Relaxed surfaces of HfB (Cmcm)

Miller indices refer to the conventional cell with roughly a = 3.5 Å, b = 9.1 Å, c = 3.2 Å. A slab's termination, or an adsorbate's site, needn't be the most stable one. Unless it was free, the lattice is the bulk crystal's, which may come from another functional.

A (010) slab (6 B and 6 Hf atoms), relaxed in r2SCAN:
12
Lattice="3.2235 0 0 0 3.5057 0 0 0 26.7385" pbc="T T F"
Hf 0.806 0 7.555
B 2.418 1.753 8.301
B 0.806 1.753 9.289
Hf 2.418 0 10.091
Hf 0.806 1.753 12.05
B 2.418 0 12.871
B 0.806 0 13.868
Hf 2.418 1.753 14.689
Hf 0.806 0 16.648
B 2.418 1.753 17.45
B 0.806 1.753 18.438
Hf 2.418 0 19.183
